Relaxed structures from a DFT study of LiNbO3 (R3c); LiNbO3-type structure, in tension along [2-1-13]

They can include metastable forms, forms that only their symmetry keeps from distorting, and reference structures, such as a clean host or a free molecule. Many lattices were held, and may come from another functional.

The crystal (2 Li, 2 Nb and 6 O atoms), relaxed in r2SCAN with its tensile strain held at 1% and its other strains free:
10
Lattice="0.7995 1.4788 5.2841 -4.0032 1.4819 3.4731 -1.5989 -2.9575 4.3825" pbc="T T T"
Li -1.358 -0.002 3.715
O -2.768 1.286 4.879
O -2.514 -1.431 4.977
O -0.437 0.151 5.755
Nb -2.39 -0.005 6.572
O -4.25 -0.196 6.81
O -2.095 1.526 7.621
O -1.777 -1.323 7.75
Nb -5.589 -1.472 7.858
Li -3.757 0.005 10.285

The crystal (2 Li, 2 Nb and 6 O atoms), relaxed in r2SCAN with its tensile strain held at 2.5% and its other strains free:
10
Lattice="0.7946 1.4734 5.3633 -3.9887 1.482 3.499 -1.5892 -2.9468 4.4461" pbc="T T T"
Li -1.352 -0.004 3.769
O -2.77 1.289 4.927
O -2.504 -1.424 5.042
O -0.44 0.15 5.829
Nb -2.365 -0.014 6.663
O -4.238 -0.194 6.883
O -2.093 1.523 7.711
O -1.779 -1.311 7.856
Nb -5.545 -1.456 7.956
Li -3.74 0.014 10.427

The crystal (2 Li, 2 Nb and 6 O atoms), relaxed in r2SCAN with its tensile strain held at 5% and its other strains free:
10
Lattice="0.7872 1.4651 5.4934 -3.968 1.4825 3.5301 -1.5743 -2.9302 4.5561" pbc="T T T"
Li -1.342 -0.009 3.863
O -2.768 1.298 4.991
O -2.49 -1.411 5.147
O -0.446 0.15 5.954
Nb -2.328 -0.028 6.809
O -4.223 -0.189 6.997
O -2.094 1.519 7.856
O -1.782 -1.298 8.021
Nb -5.478 -1.432 8.113
Li -3.715 0.03 10.656

The crystal (2 Li, 2 Nb and 6 O atoms), relaxed in r2SCAN with its tensile strain held at 7.5% and its other strains free:
10
Lattice="0.7827 1.4573 5.6173 -3.9586 1.4818 3.527 -1.5653 -2.9146 4.6783" pbc="T T T"
Li -1.329 -0.013 3.969
O -2.766 1.309 5.018
O -2.481 -1.394 5.25
O -0.453 0.157 6.079
Nb -2.309 -0.05 6.941
O -4.219 -0.186 7.095
O -2.111 1.517 7.975
O -1.787 -1.29 8.165
Nb -5.427 -1.419 8.252
Li -3.701 0.045 10.862

The crystal (2 Li, 2 Nb and 6 O atoms), relaxed in r2SCAN with its tensile strain held at 10% and its other strains free:
10
Lattice="0.7813 1.4548 5.7368 -3.9576 1.4826 3.4746 -1.5625 -2.9097 4.8094" pbc="T T T"
Li -1.29 0.002 4.106
O -2.764 1.316 4.989
O -2.476 -1.385 5.354
O -0.47 0.183 6.177
Nb -2.301 -0.082 7.037
O -4.226 -0.185 7.162
O -2.154 1.533 8.025
Nb -5.388 -1.419 8.345
O -1.797 -1.281 8.286
Li -3.705 0.014 11.084

The crystal (2 Li, 2 Nb and 6 O atoms), relaxed in r2SCAN with its tensile strain held at 8.75% and its other strains free:
10
Lattice="0.7819 1.4554 5.6781 -3.9563 1.4809 3.5091 -1.5638 -2.9109 4.7417" pbc="T T T"
Li -1.313 -0.006 4.032
O -2.763 1.311 5.011
O -2.478 -1.39 5.303
O -0.458 0.166 6.133
Nb -2.304 -0.065 6.993
O -4.221 -0.184 7.134
O -2.129 1.524 8.007
O -1.792 -1.284 8.23
Nb -5.406 -1.419 8.305
Li -3.702 0.031 10.975

The crystal (2 Li, 2 Nb and 6 O atoms), relaxed in PBEsol with its tensile strain held at 1% and its other strains free:
10
Lattice="0.7991 1.4785 5.2676 -4.0001 1.4809 3.4505 -1.5983 -2.9569 4.3626" pbc="T T T"
Li -1.353 -0.001 3.69
O -2.772 1.274 4.859
O -2.507 -1.43 4.964
O -0.444 0.158 5.737
Nb -2.385 -0.006 6.532
O -4.246 -0.205 6.783
O -2.105 1.528 7.59
O -1.772 -1.314 7.727
Nb -5.582 -1.473 7.806
Li -3.751 0.004 10.231

The crystal (2 Li, 2 Nb and 6 O atoms), relaxed in PBEsol with its tensile strain held at 2.5% and its other strains free:
10
Lattice="0.7941 1.4727 5.3465 -3.985 1.4806 3.48 -1.5881 -2.9453 4.4261" pbc="T T T"
Li -1.347 -0.003 3.75
O -2.773 1.276 4.909
O -2.496 -1.423 5.029
O -0.447 0.156 5.808
Nb -2.359 -0.014 6.624
O -4.234 -0.201 6.856
O -2.102 1.525 7.679
O -1.774 -1.302 7.835
Nb -5.537 -1.456 7.906
Li -3.733 0.012 10.378

The crystal (2 Li, 2 Nb and 6 O atoms), relaxed in PBEsol with its tensile strain held at 5% and its other strains free:
10
Lattice="0.7873 1.4642 5.4762 -3.964 1.479 3.5149 -1.5746 -2.9283 4.5353" pbc="T T T"
Li -1.337 -0.007 3.849
O -2.77 1.279 4.975
O -2.484 -1.411 5.134
O -0.452 0.156 5.931
Nb -2.324 -0.029 6.772
O -4.218 -0.195 6.974
O -2.103 1.52 7.822
O -1.774 -1.287 8.001
Nb -5.472 -1.434 8.066
Li -3.71 0.025 10.611

The crystal (2 Li, 2 Nb and 6 O atoms), relaxed in PBEsol with its tensile strain held at 7.5% and its other strains free:
10
Lattice="0.7831 1.4561 5.5977 -3.9542 1.4771 3.509 -1.5662 -2.9122 4.6612" pbc="T T T"
Li -1.324 -0.007 3.956
O -2.766 1.288 4.997
O -2.476 -1.396 5.243
O -0.457 0.162 6.051
Nb -2.305 -0.055 6.9
O -4.215 -0.189 7.071
O -2.119 1.522 7.931
O -1.78 -1.276 8.149
Nb -5.419 -1.425 8.204
Li -3.702 0.034 10.825

The crystal (2 Li, 2 Nb and 6 O atoms), relaxed in PBEsol with its tensile strain held at 10% and its other strains free:
10
Lattice="0.7822 1.4539 5.7199 -3.9546 1.4775 3.4542 -1.5643 -2.9077 4.7856" pbc="T T T"
Li -1.274 0.009 4.104
O -2.765 1.293 4.969
O -2.475 -1.389 5.34
O -0.475 0.19 6.149
Nb -2.299 -0.086 6.994
O -4.225 -0.188 7.136
O -2.17 1.538 7.976
Nb -5.38 -1.423 8.291
O -1.793 -1.265 8.265
Li -3.704 -0.003 11.025

The crystal (2 Li, 2 Nb and 6 O atoms), relaxed in PBEsol with its tensile strain held at 12.5% and its other strains free:
10
Lattice="0.7827 1.4562 5.8398 -3.9625 1.4827 3.3664 -1.5654 -2.9124 4.9144" pbc="T T T"
Li -1.21 0.034 4.237
O -2.769 1.288 4.909
O -2.478 -1.392 5.442
O -0.501 0.232 6.232
Nb -2.299 -0.116 7.07
O -4.241 -0.192 7.184
O -2.237 1.561 7.988
Nb -5.354 -1.428 8.353
O -1.805 -1.257 8.361
Li -3.712 -0.041 11.229

The crystal (2 Li, 2 Nb and 6 O atoms), relaxed in PBEsol with its tensile strain held at 6.25% and its other strains free:
10
Lattice="0.7852 1.46 5.5374 -3.958 1.4772 3.5163 -1.5705 -2.92 4.5974" pbc="T T T"
Li -1.331 -0.007 3.902
O -2.768 1.282 4.99
O -2.48 -1.404 5.189
O -0.454 0.158 5.992
Nb -2.313 -0.042 6.838
O -4.215 -0.192 7.025
O -2.11 1.52 7.879
Nb -5.445 -1.43 8.138
O -1.776 -1.281 8.078
Li -3.705 0.028 10.721

The crystal (2 Li, 2 Nb and 6 O atoms), relaxed in PBEsol with its tensile strain held at 8.73% and its other strains free:
10
Lattice="0.7826 1.4542 5.6592 -3.952 1.4753 3.4921 -1.5652 -2.9085 4.7195" pbc="T T T"
Li -1.302 -0.002 4.028
O -2.764 1.289 4.992
O -2.475 -1.392 5.29
O -0.463 0.17 6.104
Nb -2.301 -0.069 6.952
O -4.218 -0.189 7.108
O -2.14 1.527 7.962
O -1.785 -1.271 8.211
Nb -5.4 -1.425 8.253
Li -3.7 0.022 10.927

The crystal (2 Li, 2 Nb and 6 O atoms), relaxed in RPBE with its tensile strain held at 1% and its other strains free:
10
Lattice="0.8145 1.5117 5.4005 -4.0903 1.5214 3.5218 -1.6289 -3.0234 4.4735" pbc="T T T"
Li -1.38 -0.005 3.791
O -2.862 1.3 4.948
O -2.527 -1.473 5.076
O -0.457 0.199 5.867
Nb -2.441 -0.007 6.721
O -4.311 -0.228 6.934
O -2.181 1.547 7.753
O -1.812 -1.312 7.901
Nb -5.705 -1.495 8.02
Li -3.831 0.015 10.489

The crystal (2 Li, 2 Nb and 6 O atoms), relaxed in RPBE with its tensile strain held at 2.5% and its other strains free:
10
Lattice="0.8063 1.5063 5.4831 -4.0743 1.5295 3.5189 -1.6126 -3.0126 4.535" pbc="T T T"
Li -1.366 -0.014 3.845
O -2.865 1.319 4.973
O -2.513 -1.459 5.124
O -0.468 0.202 5.938
Nb -2.405 -0.015 6.802
O -4.299 -0.226 6.975
O -2.185 1.546 7.831
O -1.817 -1.305 7.992
Nb -5.645 -1.466 8.09
Li -3.803 0.037 10.614

The crystal (2 Li, 2 Nb and 6 O atoms), relaxed in RPBE with its tensile strain held at 5% and its other strains free:
10
Lattice="0.8006 1.498 5.6083 -4.0649 1.5316 3.4833 -1.6011 -2.9961 4.6627" pbc="T T T"
Li -1.34 -0.022 3.958
O -2.867 1.341 4.972
O -2.499 -1.434 5.218
O -0.481 0.216 6.059
Nb -2.378 -0.045 6.918
O -4.299 -0.223 7.041
O -2.216 1.552 7.921
O -1.835 -1.294 8.136
Nb -5.581 -1.45 8.2
Li -3.782 0.043 10.819

The crystal (2 Li, 2 Nb and 6 O atoms), relaxed in RPBE with its tensile strain held at 7.5% and its other strains free:
10
Lattice="0.8005 1.4997 5.725 -4.0767 1.5398 3.3709 -1.6011 -2.9994 4.8074" pbc="T T T"
Li -1.264 -0.007 4.118
O -2.887 1.35 4.887
O -2.498 -1.422 5.318
O -0.521 0.272 6.131
Nb -2.374 -0.088 6.984
O -4.32 -0.224 7.074
O -2.299 1.59 7.905
Nb -5.547 -1.452 8.243
O -1.854 -1.267 8.249
Li -3.778 -0.033 11.027

The crystal (2 Li, 2 Nb and 6 O atoms), relaxed in RPBE with its tensile strain held at 3.75% and its other strains free:
10
Lattice="0.8029 1.5021 5.5471 -4.0679 1.5311 3.5065 -1.6057 -3.0043 4.5961" pbc="T T T"
Li -1.354 -0.018 3.899
O -2.867 1.33 4.979
O -2.506 -1.447 5.17
O -0.475 0.208 5.998
Nb -2.389 -0.028 6.863
O -4.297 -0.224 7.011
O -2.197 1.548 7.882
Nb -5.61 -1.456 8.148
O -1.825 -1.299 8.067
Li -3.791 0.042 10.718

The crystal (2 Li, 2 Nb and 6 O atoms), relaxed in RPBE with its tensile strain held at 4.37% and its other strains free:
10
Lattice="0.8017 1.5001 5.5777 -4.0661 1.5313 3.496 -1.6034 -3.0002 4.6287" pbc="T T T"
Li -1.347 -0.02 3.927
O -2.868 1.335 4.977
O -2.502 -1.441 5.194
O -0.478 0.212 6.028
Nb -2.383 -0.037 6.891
O -4.297 -0.223 7.026
O -2.206 1.55 7.902
O -1.83 -1.295 8.102
Nb -5.595 -1.453 8.174
Li -3.786 0.042 10.768

The crystal (2 Li, 2 Nb and 6 O atoms), relaxed in RPBE with its tensile strain held at 6.25% and its other strains free:
10
Lattice="0.8005 1.4977 5.666 -4.069 1.5338 3.4308 -1.601 -2.9954 4.7363" pbc="T T T"
Li -1.306 -0.02 4.037
O -2.875 1.347 4.934
O -2.499 -1.425 5.268
O -0.499 0.24 6.099
Nb -2.375 -0.068 6.954
O -4.309 -0.222 7.059
O -2.253 1.569 7.918
Nb -5.561 -1.452 8.226
O -1.846 -1.281 8.196
Li -3.777 0.009 10.922

The crystal (2 Li, 2 Nb and 6 O atoms), relaxed in RPBE with its tensile strain held at 5.5% and its other strains free:
10
Lattice="0.8006 1.4977 5.6328 -4.0659 1.5318 3.4661 -1.6011 -2.9953 4.6893" pbc="T T T"
Li -1.327 -0.021 3.989
O -2.871 1.342 4.961
O -2.5 -1.432 5.236
O -0.487 0.222 6.076
Nb -2.377 -0.053 6.934
O -4.301 -0.223 7.05
O -2.229 1.558 7.923
Nb -5.573 -1.45 8.212
O -1.839 -1.288 8.161
Li -3.78 0.033 10.86
